Relaxed crystal structures

BaCaTi2O6 (I4mm), relaxed in HSE06:
{"group": "I4mm", "cell": {"a": 5.485, "c": 8.298}, "sites": [["Ba", "2a", 0, 0, 0], ["Ca", "2a", 0, 0, 0.4541], ["Ti", "4b", 0, 0.5, 0.2421], ["O", "4b", 0, 0.5, 0.0279], ["O", "8c", 0.2443, 0.2443, 0.2751]]}

BaCaZr2O6 (I4mm), relaxed in HSE06:
{"group": "I4mm", "cell": {"a": 5.853, "c": 8.456}, "sites": [["Ba", "2a", 0, 0, 0], ["Ca", "2a", 0, 0, 0.4423], ["Zr", "4b", 0, 0.5, 0.2551], ["O", "4b", 0, 0.5, 0.0185], ["O", "8c", 0.2408, 0.2408, 0.281]]}

BaSrZr2O6 (I4mm), relaxed in HSE06:
{"group": "I4mm", "cell": {"a": 5.89, "c": 8.346}, "sites": [["Ba", "2a", 0, 0, 0], ["Sr", "2a", 0, 0, 0.4857], ["Zr", "4b", 0, 0.5, 0.2519], ["O", "4b", 0, 0.5, 0.0056], ["O", "8c", 0.2475, 0.2475, 0.2598]]}

RaSrTi2O6 (I4mm), relaxed in HSE06:
{"group": "I4mm", "cell": {"a": 5.565, "c": 8.305}, "sites": [["Ra", "2a", 0, 0, 0], ["Sr", "2a", 0, 0, 0.4842], ["Ti", "4b", 0, 0.5, 0.2391], ["O", "4b", 0, 0.5, 0.0236], ["O", "8c", 0.2474, 0.2474, 0.2646]]}

RaSrTi2O6 (I4mm), relaxed in r2SCAN:
{"group": "I4mm", "cell": {"a": 5.599, "c": 8.226}, "sites": [["Ra", "2a", 0, 0, 0], ["Sr", "2a", 0, 0, 0.4882], ["Ti", "4b", 0, 0.5, 0.2399], ["O", "4b", 0, 0.5, 0.0189], ["O", "8c", 0.2477, 0.2477, 0.2621]]}
